Relaxed structures from a DFT study of the (11-24) twin boundary in WC-type MoP

They can include metastable forms and reference structures, such as a clean host or a free molecule. Learned potentials proposed many of the starting structures, and made any amorphous part.

One form of the boundary (34 Mo and 34 P atoms), relaxed in r2SCAN:
68
Lattice="5.6036 0 0 0 7.2103 0 0 0 24.8169" pbc="T T T"
P 2.802 3.267 0.637
Mo 0.928 6.848 0.652
Mo 3.722 1.101 1.342
P 5.6 4.698 1.361
Mo 0.937 2.548 2.027
P 2.815 6.148 2.056
P 5.557 0.394 2.773
Mo 3.718 4.003 2.783
P 2.791 1.843 3.499
Mo 0.974 5.45 3.546
P 0.049 3.314 4.145
Mo 3.622 6.892 4.175
Mo 0.937 1.129 4.824
P 2.85 4.682 5.087
P 5.401 6.181 5.549
Mo 3.734 2.568 5.594
P 0.202 2.576 6.7
Mo 1.869 6.173 6.654
P 2.754 1.077 7.161
Mo 4.667 4.734 7.425
Mo 1.982 3.286 8.073
P 5.555 6.919 8.103
Mo 4.629 1.845 8.703
P 2.812 5.449 8.749
Mo 1.886 0.398 9.465
P 0.046 3.999 9.475
P 2.789 2.543 10.193
Mo 4.666 6.153 10.221
P 0.003 1.093 10.887
Mo 1.881 4.706 10.907
Mo 4.675 3.243 11.597
P 2.801 6.872 11.611
Mo 1.862 1.803 12.328
P 0.01 5.408 12.328
P 2.801 3.943 13.046
Mo 4.675 0.362 13.06
P 0.003 2.513 13.77
Mo 1.881 6.109 13.75
Mo 4.666 4.662 14.436
P 2.789 1.062 14.464
Mo 1.886 3.207 15.192
P 0.046 6.816 15.182
P 2.812 5.367 15.908
Mo 4.629 1.76 15.954
Mo 1.982 0.319 16.584
P 5.555 3.896 16.554
Mo 4.667 6.081 17.232
P 2.754 2.528 17.496
P 0.202 1.029 17.957
Mo 1.869 4.642 18.003
Mo 3.734 1.037 19.063
P 5.401 4.635 19.108
P 2.85 6.133 19.57
Mo 0.937 2.476 19.833
P 0.049 0.291 20.512
Mo 3.622 3.924 20.482
Mo 0.974 5.365 21.111
P 2.791 1.762 21.158
P 5.557 3.211 21.884
Mo 3.718 6.812 21.874
Mo 0.937 1.057 22.63
P 2.815 4.668 22.601
Mo 3.722 2.504 23.315
P 5.6 6.118 23.296
P 2.802 0.338 24.02
Mo 0.928 3.968 24.005
P 5.594 1.803 24.737
Mo 3.742 5.408 24.737

One form of the boundary (34 Mo and 34 P atoms), relaxed in r2SCAN:
68
Lattice="5.6036 0 0 0 7.2103 0 0 0 25.364" pbc="T T T"
Mo 3.017 1.803 0.384
P 4.895 5.408 0.384
Mo 0.223 3.24 1.099
P 2.081 6.858 1.109
P 4.877 1.089 1.818
Mo 3.015 4.704 1.798
P 2.099 2.54 2.528
Mo 0.208 6.167 2.528
Mo 3.027 0.381 3.247
P 4.889 4.009 3.225
Mo 0.204 1.837 3.966
P 2.091 5.397 3.966
Mo 3.072 3.282 4.613
P 4.865 6.925 4.717
Mo 0.266 4.803 5.347
P 2.058 1.184 5.406
Mo 2.92 6.124 6.066
P 4.92 2.678 6.153
P 0.684 6.283 7.297
Mo 2.683 2.519 7.384
P 3.545 4.789 8.044
Mo 5.338 1.198 8.103
P 0.739 3.32 8.733
Mo 2.531 6.887 8.837
P 3.513 1.792 9.484
Mo 5.4 5.442 9.484
P 0.715 0.404 10.225
Mo 2.577 3.987 10.203
Mo 5.396 2.562 10.922
P 3.505 6.145 10.922
P 0.726 4.694 11.632
Mo 2.589 1.099 11.652
P 3.523 3.252 12.341
Mo 5.381 6.845 12.351
P 0.708 1.803 13.066
Mo 2.587 5.408 13.066
P 3.523 0.353 13.791
Mo 5.381 3.971 13.781
Mo 2.589 2.506 14.48
P 0.726 6.121 14.5
Mo 5.396 1.044 15.21
P 3.505 4.67 15.21
P 0.715 3.201 15.907
Mo 2.577 6.829 15.929
P 3.513 1.813 16.648
Mo 5.4 5.373 16.648
Mo 2.531 3.929 17.295
P 0.739 0.285 17.399
Mo 5.338 2.407 18.029
P 3.545 6.026 18.088
Mo 2.683 1.086 18.748
P 0.684 4.532 18.835
P 4.92 0.927 19.979
Mo 2.92 4.691 20.066
P 2.058 2.421 20.726
Mo 0.266 6.012 20.785
P 4.865 3.89 21.415
Mo 3.072 0.323 21.519
Mo 0.204 1.768 22.166
P 2.091 5.418 22.166
Mo 3.027 3.224 22.885
P 4.889 6.806 22.907
P 2.099 1.065 23.604
Mo 0.208 4.649 23.604
P 4.877 2.516 24.314
Mo 3.015 6.111 24.334
Mo 0.223 0.366 25.033
P 2.081 3.958 25.023

One form of the boundary (68 Mo and 68 P atoms), relaxed in r2SCAN:
136
Lattice="5.6036 7.2103 0 -5.6036 7.2103 0 0 0 25.4085" pbc="T T T"
Mo -2.643 5.193 0.005
P -0.762 8.783 0.021
P 2.04 3.026 0.733
Mo 0.163 6.625 0.738
P 2.031 10.243 0.739
Mo 0.161 13.819 0.702
Mo -2.637 8.099 1.428
Mo 2.973 8.066 1.401
P -0.807 11.662 1.413
P -0.79 4.486 1.457
Mo 0.136 2.315 2.144
P -3.558 5.939 2.149
P 2.037 5.915 2.146
Mo 0.149 9.557 2.154
P 4.87 7.397 2.835
Mo -2.623 3.791 2.896
P -0.742 7.412 2.899
Mo -2.64 10.983 2.871
P 2.039 8.784 3.53
Mo 0.182 12.367 3.509
Mo 0.15 5.219 3.61
P -3.679 8.807 3.568
Mo -2.607 6.715 4.241
Mo 3.044 6.678 4.231
P -0.767 3.005 4.349
P -0.809 10.293 4.384
Mo 0.29 8.231 4.997
P 2.028 4.61 5.102
P -3.564 4.663 5.076
Mo -2.779 9.513 5.613
Mo 2.751 9.563 5.64
P -0.721 13.057 5.607
P -0.686 6.116 5.743
Mo -0.399 0.929 6.232
P 0.821 2.954 6.933
Mo 2.696 6.35 6.947
Mo -2.887 6.303 6.998
P 0.706 10.092 6.975
P -1.994 8.584 7.687
P 3.501 8.602 7.729
Mo -0.146 12.294 7.746
Mo -0.192 4.986 7.815
P -4.819 7.205 8.299
P 0.784 7.124 8.388
Mo 2.617 3.49 8.484
Mo 2.577 10.723 8.469
Mo -0.157 2.123 9.124
P -2.056 5.627 9.122
P 3.566 5.634 9.087
Mo -0.158 9.257 9.124
Mo -2.975 7.825 9.826
P 0.803 4.223 9.899
Mo 2.635 7.788 9.857
P 0.772 11.442 9.893
Mo -0.168 13.618 10.543
P -2.039 2.772 10.564
Mo -0.156 6.387 10.579
P -2.044 9.975 10.567
P 0.769 1.335 11.249
Mo -2.954 4.93 11.294
Mo 2.651 4.933 11.291
P 0.779 8.523 11.291
Mo -0.163 3.477 12.003
P -2.025 7.09 11.985
P 3.583 7.073 11.986
Mo -0.167 10.678 12.008
P 0.762 5.638 12.725
Mo -2.963 9.238 12.697
Mo 2.643 9.228 12.709
P 0.762 12.863 12.683
Mo -0.161 0.601 13.406
P -2.031 4.177 13.444
Mo -0.163 7.796 13.442
P -2.04 11.395 13.438
P 0.807 2.759 14.117
Mo 2.637 6.321 14.132
Mo -2.973 6.354 14.105
P 0.79 9.935 14.161
P -2.037 8.506 14.85
Mo -0.136 12.105 14.849
Mo -0.149 4.863 14.858
P 3.558 8.481 14.853
P -4.87 7.024 15.539
Mo 2.64 3.437 15.576
P 0.742 7.008 15.603
Mo 2.623 10.629 15.6
Mo -0.182 2.053 16.213
P -2.039 5.636 16.235
P 3.679 5.614 16.273
Mo -0.15 9.201 16.314
Mo -3.044 7.743 16.935
Mo 2.607 7.705 16.945
P 0.809 4.128 17.088
P 0.767 11.416 17.053
Mo -0.29 6.19 17.701
P -2.028 9.81 17.806
P 3.564 9.758 17.78
P 0.721 1.363 18.312
Mo -2.751 4.857 18.344
Mo 2.779 4.907 18.317
P 0.686 8.305 18.447
Mo 0.399 13.492 18.936
P -0.821 11.467 19.637
P -0.706 4.328 19.68
Mo -2.696 8.07 19.652
Mo 2.887 8.117 19.703
P -3.501 5.818 20.433
P 1.994 5.837 20.392
Mo 0.146 2.126 20.45
Mo 0.192 9.435 20.519
P 4.819 7.216 21.004
P -0.784 7.297 21.092
Mo -2.577 3.698 21.173
Mo -2.617 10.931 21.188
Mo 0.158 5.164 21.829
P -3.566 8.787 21.792
P 2.056 8.794 21.827
Mo 0.157 12.298 21.828
Mo 2.975 6.595 22.53
P -0.772 2.978 22.597
Mo -2.635 6.633 22.561
P -0.803 10.198 22.603
Mo 0.168 0.802 23.247
P 2.044 4.445 23.271
Mo 0.156 8.033 23.284
P 2.039 11.648 23.268
P -0.779 5.898 23.996
Mo -2.651 9.487 23.995
Mo 2.954 9.49 23.998
P -0.769 13.085 23.953
Mo 0.167 3.742 24.713
P -3.583 7.347 24.69
P 2.025 7.33 24.69
Mo 0.163 10.944 24.708
P -0.762 1.558 25.387
Mo 2.963 5.182 25.401

One form of the boundary (36 Mo and 36 P atoms), relaxed in r2SCAN:
72
Lattice="5.6036 0 0 0 7.2103 0 0 0 26.8886" pbc="T T T"
P 0.578 1.412 0.459
Mo 4.3 5.012 0.492
P 3.368 2.859 1.187
Mo 1.52 6.481 1.201
Mo 4.312 0.71 1.917
P 0.583 4.314 1.904
Mo 1.506 2.16 2.611
P 3.384 5.748 2.624
Mo 4.31 3.593 3.33
P 0.592 0.014 3.356
Mo 1.521 5.076 4.036
P 3.342 1.442 4.051
P 0.591 2.91 4.77
Mo 4.297 6.504 4.767
Mo 1.528 0.77 5.509
P 3.427 4.382 5.457
Mo 4.326 2.163 6.156
P 0.491 5.794 6.182
Mo 1.585 3.72 6.855
P 3.41 7.193 7.006
P 0.633 1.689 7.694
Mo 1.309 6.598 8.241
P 3.515 3.032 8.251
Mo 3.869 5.367 8.841
P 5.038 0.212 9.634
Mo 1.393 3.569 9.613
P 2.156 5.813 10.34
Mo 4.077 2.317 10.416
P 5.046 4.427 10.959
Mo 1.27 0.757 11.122
P 2.206 2.886 11.753
Mo 4.082 6.56 11.766
P 5.043 1.477 12.537
Mo 1.287 5.06 12.489
P 2.214 0.026 13.215
Mo 4.088 3.655 13.197
Mo 1.304 2.198 13.936
P 5.026 5.798 13.903
Mo 4.084 0.73 14.646
P 2.235 4.351 14.632
P 5.021 2.897 15.348
Mo 1.291 6.5 15.361
P 2.22 1.462 16.068
Mo 4.097 5.051 16.055
Mo 1.293 3.618 16.774
P 5.012 7.196 16.8
Mo 4.083 2.134 17.48
P 2.261 5.768 17.495
Mo 1.307 0.706 18.211
P 5.013 4.3 18.215
P 2.176 2.828 18.901
Mo 4.075 6.441 18.954
P 5.113 1.416 19.627
Mo 1.278 5.047 19.601
Mo 4.018 3.49 20.3
P 2.194 0.017 20.45
P 4.971 5.521 21.138
Mo 4.294 0.613 21.685
P 2.089 4.178 21.695
Mo 1.734 1.843 22.285
Mo 4.21 3.641 23.057
P 0.565 6.999 23.078
P 3.447 1.397 23.784
Mo 1.527 4.893 23.86
P 0.558 2.783 24.404
Mo 4.334 6.453 24.566
Mo 1.522 0.65 25.21
P 3.398 4.324 25.197
Mo 4.316 2.15 25.934
P 0.561 5.733 25.981
Mo 1.516 3.555 26.641
P 3.39 7.184 26.659

The cleaved cell (34 Mo and 34 P atoms, net moment 2.3 μB), relaxed in r2SCAN:
68
Lattice="5.6036 0 0 0 7.2103 0 0 0 37.8169" pbc="T T F"
P 0.886 3.929 6.615
Mo 3.162 3.16 6.903
Mo 1.85 5.94 7.629
P 2.906 1.008 7.957
Mo 4.812 4.638 8.228
P 5.551 6.932 8.717
Mo 1.902 3.277 8.923
Mo 4.634 1.799 9.563
P 2.848 5.402 9.609
Mo 1.838 0.393 10.252
P 5.578 3.942 10.326
P 2.819 2.481 11.035
Mo 4.692 6.143 11.001
P 0 1.074 11.697
Mo 1.853 4.654 11.747
P 2.794 6.833 12.399
Mo 4.667 3.217 12.454
P 5.587 5.387 13.141
Mo 1.855 1.767 13.154
Mo 4.666 0.346 13.87
P 2.784 3.917 13.879
P 0 2.49 14.611
Mo 1.87 6.087 14.563
P 2.78 1.036 15.282
Mo 4.652 4.643 15.261
Mo 1.878 3.177 16.021
P 0.035 6.793 15.999
P 2.798 5.347 16.725
Mo 4.617 1.74 16.777
Mo 1.975 0.296 17.402
P 5.545 3.877 17.377
Mo 4.654 6.06 18.055
P 2.744 2.509 18.334
P 0.193 1.005 18.774
Mo 1.863 4.625 18.821
Mo 3.731 1.012 19.884
P 5.4 4.607 19.929
P 2.852 6.107 20.392
Mo 0.935 2.452 20.649
P 0.049 0.266 21.341
Mo 3.618 3.896 21.294
Mo 0.974 5.337 21.929
P 2.788 1.734 21.983
P 5.556 3.184 22.706
Mo 3.714 6.781 22.695
P 2.814 4.633 23.421
Mo 0.937 1.042 23.451
Mo 3.72 2.48 24.131
P 5.599 6.094 24.108
P 2.809 0.319 24.845
Mo 0.931 3.946 24.82
P 5.593 1.789 25.58
Mo 3.737 5.372 25.559
P 2.801 3.237 26.284
Mo 0.931 6.836 26.26
Mo 3.71 1.098 26.978
P 0.008 4.688 26.974
Mo 0.956 2.547 27.69
P 2.785 6.132 27.677
P 5.572 0.374 28.365
Mo 3.749 3.992 28.447
Mo 0.925 5.418 29.144
P 2.877 1.867 29.223
Mo 3.731 6.847 29.751
P 5.599 3.278 29.866
Mo 0.891 1.084 30.363
P 2.799 4.78 30.564
P 5.566 6.323 31.202

The cleaved cell (34 Mo and 34 P atoms, net moment 1.1 μB), relaxed in r2SCAN:
68
Lattice="5.6036 0 0 0 7.2103 0 0 0 37.8169" pbc="T T F"
P 0.089 7.154 6.624
Mo 1.923 3.188 6.886
P 2.824 5.448 7.321
Mo 4.717 1.872 7.509
P 5.577 4.074 7.937
Mo 1.92 0.403 8.126
Mo 4.695 6.185 8.738
P 2.874 2.52 8.834
P 0.059 1.116 9.524
Mo 1.89 4.706 9.511
Mo 4.739 3.298 10.229
P 2.841 6.856 10.225
P 0.044 5.441 10.901
Mo 1.912 1.818 10.959
P 2.85 3.967 11.633
Mo 4.713 0.381 11.664
P 0.045 2.545 12.376
Mo 1.922 6.12 12.369
Mo 4.714 4.7 13.045
P 2.827 1.078 13.082
Mo 1.932 3.237 13.802
P 0.089 6.838 13.787
P 2.862 5.39 14.518
Mo 4.674 1.787 14.557
Mo 2.016 0.338 15.202
P 5.6 3.925 15.157
Mo 4.717 6.109 15.848
P 2.79 2.557 16.095
P 0.238 1.057 16.565
Mo 1.911 4.675 16.614
Mo 3.777 1.069 17.674
P 5.447 4.66 17.724
P 2.9 6.163 18.176
Mo 0.985 2.504 18.439
P 0.092 0.32 19.118
Mo 3.667 3.949 19.096
Mo 1.023 5.397 19.726
P 2.837 1.791 19.768
P 0.001 3.24 20.491
Mo 3.761 6.839 20.485
Mo 0.984 1.086 21.235
P 2.864 4.696 21.215
Mo 3.766 2.525 21.923
P 0.035 6.147 21.899
P 2.848 0.366 22.636
Mo 0.976 3.997 22.621
P 0.043 1.83 23.342
Mo 3.783 5.436 23.358
P 2.846 3.28 24.062
Mo 0.972 6.874 24.062
Mo 3.789 1.111 24.762
P 0.045 4.722 24.785
Mo 0.972 2.571 25.478
P 2.837 6.174 25.523
P 0.061 0.403 26.209
Mo 3.785 4.016 26.2
P 2.858 1.853 26.895
Mo 0.94 5.461 26.922
Mo 3.828 6.926 27.632
P 0.03 3.232 27.662
Mo 1.048 1.106 28.295
P 2.776 4.721 28.368
Mo 3.769 2.642 29.061
P 0.151 6.304 29.233
Mo 0.763 4.059 29.685
P 2.886 0.492 29.822
Mo 3.87 5.369 30.259
P 4.695 3.36 31.193
